Relaxed crystal structures

Pb2IBrF2 (P4mm), relaxed in r2SCAN+rVV10:
{"group": "P4mm", "cell": {"a": 4.193, "c": 8.174}, "sites": [["Pb", "1a", 0, 0, 0], ["Pb", "1b", 0.5, 0.5, 0.352], ["I", "1a", 0, 0, 0.5452], ["Br", "1b", 0.5, 0.5, 0.8609], ["F", "2c", 0.5, 0, 0.1809]]}

PtPb2 (Fm-3m), relaxed in r2SCAN+rVV10:
{"group": "Fm-3m", "cell": {"a": 6.714}, "sites": [["Pt", "4a", 0, 0, 0], ["Pb", "8c", 0.25, 0.25, 0.25]]}

La2Pt2Pb (P4/mbm), relaxed in r2SCAN+rVV10:
{"group": "P4/mbm", "cell": {"a": 8.021, "c": 3.863}, "sites": [["La", "4h", 0.175, 0.675, 0.5], ["Pt", "4g", 0.3737, 0.8737, 0], ["Pb", "2a", 0, 0, 0]]}

Pb3Rh2Te3 (R-3), relaxed in r2SCAN+rVV10:
{"group": "R-3", "cell": {"a": 13.523, "c": 8.276}, "sites": [["Rh", "3b", 0, 0, 0.5], ["Rh", "9d", 0.5, 0, 0.5], ["Pb", "18f", 0.1607, 0.9965, 0.3243], ["Te", "18f", 0.0604, 0.7825, 0.1183]]}

La2Pt3Pb2Bi2 (P3m1), relaxed in r2SCAN+rVV10:
{"group": "P3m1", "cell": {"a": 4.839, "c": 11.906}, "sites": [["Pt", "1a", 0, 0, 0], ["Pt", "1c", "2/3", "1/3", 0.3323], ["Pt", "1b", "1/3", "2/3", 0.6833], ["Pb", "1b", "1/3", "2/3", 0.9264], ["Pb", "1c", "2/3", "1/3", 0.0826], ["La", "1a", 0, 0, 0.2535], ["La", "1c", "2/3", "1/3", 0.5882], ["Bi", "1b", "1/3", "2/3", 0.4243], ["Bi", "1a", 0, 0, 0.7528]]}

La2Pt3Pb2Bi2 (I-4m2), relaxed in r2SCAN+rVV10:
{"group": "I-4m2", "cell": {"a": 4.813, "c": 20.872}, "sites": [["Pt", "2a", 0, 0, 0], ["Pt", "4e", 0, 0, 0.3331], ["La", "4f", 0, 0.5, 0.0845], ["Bi", "4f", 0, 0.5, 0.9163], ["Pb", "2c", 0, 0.5, 0.25], ["Pb", "2d", 0, 0.5, 0.75]]}

La2Pt3Pb2Bi2 (P-4m2), relaxed in r2SCAN+rVV10:
{"group": "P-4m2", "cell": {"a": 4.832, "c": 20.637}, "sites": [["Pt", "1a", 0, 0, 0], ["Pt", "2f", 0.5, 0.5, 0.1689], ["Pt", "2e", 0, 0, 0.3385], ["Pt", "1c", 0.5, 0.5, 0.5], ["La", "2g", 0, 0.5, 0.084], ["La", "2g", 0, 0.5, 0.7466], ["Bi", "2g", 0, 0.5, 0.9155], ["Bi", "2g", 0, 0.5, 0.2533], ["Pb", "2g", 0, 0.5, 0.4204], ["Pb", "2g", 0, 0.5, 0.58]]}

La2Pt3Pb2Bi2 (P3m1), relaxed in r2SCAN+rVV10:
{"group": "P3m1", "cell": {"a": 4.823, "c": 23.92}, "sites": [["Pt", "1a", 0, 0, 0], ["Pt", "1c", "2/3", "1/3", 0.1569], ["Pt", "1b", "1/3", "2/3", 0.3249], ["Pt", "1a", 0, 0, 0.494], ["Pt", "1c", "2/3", "1/3", 0.6651], ["Pt", "1b", "1/3", "2/3", 0.8313], ["Pb", "1b", "1/3", "2/3", 0.9555], ["Pb", "1c", "2/3", "1/3", 0.0385], ["Pb", "1a", 0, 0, 0.1168], ["Pb", "1a", 0, 0, 0.8762], ["La", "1b", "1/3", "2/3", 0.2001], ["La", "1a", 0, 0, 0.3687], ["La", "1c", "2/3", "1/3", 0.5379], ["La", "1b", "1/3", "2/3", 0.7059], ["Bi", "1c", "2/3", "1/3", 0.2833], ["Bi", "1b", "1/3", "2/3", 0.4526], ["Bi", "1a", 0, 0, 0.6209], ["Bi", "1c", "2/3", "1/3", 0.791]]}

Pb3Ir2Te3 (R-3), relaxed in r2SCAN+rVV10:
{"group": "R-3", "cell": {"a": 13.569, "c": 8.255}, "sites": [["Ir", "3b", 0, 0, 0.5], ["Ir", "9d", 0.5, 0, 0.5], ["Pb", "18f", 0.1602, 0.9963, 0.3227], ["Te", "18f", 0.0606, 0.7826, 0.12]]}

La2Pd2Pb (P4/mbm), relaxed in r2SCAN+rVV10:
{"group": "P4/mbm", "cell": {"a": 7.987, "c": 3.898}, "sites": [["La", "4h", 0.1791, 0.6791, 0.5], ["Pd", "4g", 0.3763, 0.8763, 0], ["Pb", "2a", 0, 0, 0]]}
